Relaxed structures: P63/mmc Hf(10-10) on Pm-3n Mo3Si(100)

3 cells of Hf(10-10) on 2 of Mo3Si(100), with [0001] along [010]; the film is strained by +2.3% and −2.7% in the plane and −0.2% along its normal. The learned potential PET-MAD placed the film on the substrate, for up to three pairs of terminations. DFT then relaxed up to 6 Å on each side of the interface, with the rest of the substrate held and the rest of the film rigid, and the same atoms of each slab alone.

The interface (Hf30Mo30Si10), relaxed in r2SCAN+rVV10:
70
Lattice="4.8845 0 0 0 9.7689 0 0 0 38.4" pbc="T T F"
Si 2.441 2.441 7.178
Si 2.441 7.326 7.178
Mo 3.618 0 7.297
Mo 1.268 4.878 7.294
Mo 3.618 4.885 7.297
Mo 1.268 9.763 7.294
Mo 0 2.441 8.114
Mo 0 7.326 8.114
Si 0.002 0.002 9.542
Si 0.002 4.886 9.542
Mo 2.443 1.226 9.553
Mo 2.443 3.661 9.552
Mo 2.443 6.11 9.553
Mo 2.443 8.545 9.552
Mo 0 2.442 10.682
Mo 0 7.326 10.682
Mo 1.221 0 11.932
Mo 3.663 0 11.932
Si 2.442 2.442 11.932
Mo 1.221 4.884 11.932
Mo 3.663 4.884 11.932
Si 2.442 7.327 11.932
Mo 0 2.436 13.117
Mo 0 7.334 13.152
Mo 2.442 3.662 14.323
Mo 2.442 1.216 14.356
Si 0 4.902 14.352
Mo 2.442 6.112 14.366
Mo 2.442 8.552 14.409
Si 0 9.75 14.415
Mo 0 2.421 15.528
Mo 0 7.344 15.638
Si 2.442 2.442 16.708
Mo 1.229 4.863 16.703
Mo 3.655 4.862 16.703
Mo 1.222 0.027 16.892
Mo 3.662 0.027 16.892
Si 2.442 7.293 16.863
Mo 0 2.537 17.921
Mo 0 7.251 18.106
Hf 2.442 5.46 19.267
Hf 2.442 1.992 19.364
Hf 2.442 8.527 19.361
Hf 0 0.33 19.978
Hf 0 3.722 20.299
Hf 0 6.977 20.627
Hf 2.442 0.397 22.061
Hf 2.442 3.742 22.132
Hf 2.442 6.927 22.284
Hf 0 2.046 22.984
Hf 0 5.278 23.146
Hf 0 8.621 23.107
Hf 2.442 2.054 24.965
Hf 2.442 5.31 24.965
Hf 2.442 8.566 24.965
Hf 0 0.425 25.843
Hf 0 3.682 25.843
Hf 0 6.938 25.843
Hf 2.439 0.424 27.697
Hf 2.439 3.68 27.697
Hf 2.439 6.936 27.697
Hf 4.881 2.052 28.604
Hf 4.881 5.308 28.604
Hf 4.881 8.564 28.604
Hf 2.443 2.048 30.407
Hf 2.443 5.304 30.407
Hf 2.443 8.561 30.407
Hf 0.002 0.42 31.294
Hf 0.002 3.676 31.294
Hf 0.002 6.933 31.294

The strained slab of P63/mmc Hf(10-10) alone (Hf30), relaxed in r2SCAN+rVV10:
30
Lattice="4.8845 0 0 0 9.7689 0 0 0 25.6" pbc="T T F"
Hf 2.443 2.064 6.904
Hf 2.443 5.318 6.904
Hf 2.443 8.575 6.902
Hf 0.001 0.434 7.763
Hf 0.001 3.691 7.761
Hf 0.001 6.949 7.762
Hf 2.442 0.43 9.602
Hf 2.442 3.686 9.602
Hf 2.442 6.943 9.602
Hf 4.883 2.059 10.486
Hf 4.883 5.316 10.485
Hf 4.883 8.572 10.487
Hf 2.442 2.056 12.367
Hf 2.442 5.312 12.367
Hf 2.442 8.569 12.367
Hf 4.884 0.428 13.245
Hf 4.884 3.684 13.245
Hf 4.884 6.94 13.245
Hf 2.438 0.426 15.099
Hf 2.438 3.683 15.099
Hf 2.438 6.939 15.099
Hf 4.881 2.054 16.006
Hf 4.881 5.311 16.006
Hf 4.881 8.567 16.006
Hf 2.443 2.051 17.809
Hf 2.443 5.307 17.809
Hf 2.443 8.563 17.809
Hf 0.002 0.422 18.696
Hf 0.002 3.679 18.696
Hf 0.002 6.935 18.696

The interface (Hf30Mo30Si10), relaxed in r2SCAN+rVV10:
70
Lattice="4.8845 0 0 0 9.7689 0 0 0 38.4" pbc="T T F"
Mo 4.884 2.435 6.913
Mo 4.884 7.32 6.913
Si 0.001 0 7.925
Si 0.001 4.885 7.925
Mo 2.445 1.223 8.092
Mo 2.444 3.66 8.089
Mo 2.445 6.107 8.092
Mo 2.444 8.544 8.089
Mo 0.002 2.442 9.23
Mo 0.002 7.326 9.23
Mo 1.216 0.001 10.463
Mo 3.668 -0.001 10.462
Si 2.444 2.445 10.466
Mo 1.216 4.885 10.463
Mo 3.668 4.884 10.462
Si 2.444 7.33 10.466
Mo 0.001 2.44 11.699
Mo 0.001 7.325 11.699
Si 0 0 12.896
Mo 2.442 1.221 12.896
Mo 2.442 3.663 12.896
Si 0 4.884 12.896
Mo 2.442 6.106 12.896
Mo 2.442 8.548 12.896
Mo 0 2.441 14.143
Mo 0 7.324 14.2
Si 2.442 2.44 15.335
Mo 1.238 4.894 15.268
Mo 3.645 4.894 15.268
Mo 1.234 9.758 15.289
Mo 3.649 9.758 15.289
Si 2.442 7.334 15.377
Mo 4.883 2.427 16.614
Mo 4.883 7.339 16.803
Si 4.883 4.802 17.453
Si 4.883 0.076 17.556
Mo 2.441 1.249 17.717
Mo 2.441 3.714 17.752
Mo 2.441 8.598 17.805
Mo 2.441 6.13 17.911
Hf 4.883 2.179 19.4
Hf 4.882 8.236 19.613
Hf 4.882 5.323 19.911
Hf 2.439 0.34 20.474
Hf 2.44 3.586 20.564
Hf 2.44 6.942 20.703
Hf 4.88 0.376 22.359
Hf 4.881 3.579 22.427
Hf 4.881 6.926 22.53
Hf 2.438 1.97 23.329
Hf 2.438 5.226 23.333
Hf 2.438 8.565 23.366
Hf 4.881 2.018 25.226
Hf 4.881 5.274 25.226
Hf 4.881 8.53 25.226
Hf 2.438 0.39 26.104
Hf 2.438 3.646 26.104
Hf 2.438 6.902 26.104
Hf 4.877 0.388 27.958
Hf 4.877 3.644 27.958
Hf 4.877 6.901 27.958
Hf 2.435 2.016 28.865
Hf 2.435 5.272 28.865
Hf 2.435 8.529 28.865
Hf 4.882 2.013 30.669
Hf 4.882 5.269 30.669
Hf 4.882 8.525 30.669
Hf 2.44 0.384 31.556
Hf 2.44 3.641 31.556
Hf 2.44 6.897 31.556
